Relaxed crystal structures

ScRh3B (Pm-3m), relaxed in r2SCAN:
{"group": "Pm-3m", "cell": {"a": 4.093}, "sites": [["Sc", "1a", 0, 0, 0], ["Rh", "3c", 0, 0.5, 0.5], ["B", "1b", 0.5, 0.5, 0.5]]}

ZrRh3B (Pm-3m), relaxed in r2SCAN:
{"group": "Pm-3m", "cell": {"a": 4.112}, "sites": [["Zr", "1a", 0, 0, 0], ["Rh", "3c", 0, 0.5, 0.5], ["B", "1b", 0.5, 0.5, 0.5]]}

TiRh3B (Pm-3m), relaxed in r2SCAN:
{"group": "Pm-3m", "cell": {"a": 4.044}, "sites": [["Ti", "1a", 0, 0, 0], ["Rh", "3c", 0, 0.5, 0.5], ["B", "1b", 0.5, 0.5, 0.5]]}

Ti2ReRh (Pm-3m), relaxed in r2SCAN:
{"group": "Pm-3m", "cell": {"a": 6.187}, "sites": [["Ti", "8g", 0.2534, 0.2534, 0.2534], ["Rh", "1a", 0, 0, 0], ["Rh", "3d", 0.5, 0, 0], ["Re", "1b", 0.5, 0.5, 0.5], ["Re", "3c", 0, 0.5, 0.5]]}

Zr2ReRh (Pm-3m), relaxed in r2SCAN:
{"group": "Pm-3m", "cell": {"a": 6.57}, "sites": [["Zr", "8g", 0.2523, 0.2523, 0.2523], ["Rh", "1a", 0, 0, 0], ["Rh", "3d", 0.5, 0, 0], ["Re", "1b", 0.5, 0.5, 0.5], ["Re", "3c", 0, 0.5, 0.5]]}

Ti8W3Rh5 (Pm-3m), relaxed in r2SCAN:
{"group": "Pm-3m", "cell": {"a": 6.214}, "sites": [["Ti", "8g", 0.2515, 0.2515, 0.2515], ["Rh", "1a", 0, 0, 0], ["Rh", "3d", 0.5, 0, 0], ["Rh", "1b", 0.5, 0.5, 0.5], ["W", "3c", 0, 0.5, 0.5]]}

Ti9Os3Rh4 (Pm-3m), relaxed in r2SCAN:
{"group": "Pm-3m", "cell": {"a": 6.188}, "sites": [["Ti", "8g", 0.2506, 0.2506, 0.2506], ["Rh", "1a", 0, 0, 0], ["Rh", "3d", 0.5, 0, 0], ["Ti", "1b", 0.5, 0.5, 0.5], ["Os", "3c", 0, 0.5, 0.5]]}

Ti8Mo3Rh5 (Pm-3m), relaxed in r2SCAN:
{"group": "Pm-3m", "cell": {"a": 6.204}, "sites": [["Ti", "8g", 0.252, 0.252, 0.252], ["Rh", "1a", 0, 0, 0], ["Rh", "3d", 0.5, 0, 0], ["Rh", "1b", 0.5, 0.5, 0.5], ["Mo", "3c", 0, 0.5, 0.5]]}

NbRh3Be (Pm-3m), relaxed in r2SCAN:
{"group": "Pm-3m", "cell": {"a": 4.091}, "sites": [["Nb", "1a", 0, 0, 0], ["Rh", "3c", 0, 0.5, 0.5], ["Be", "1b", 0.5, 0.5, 0.5]]}
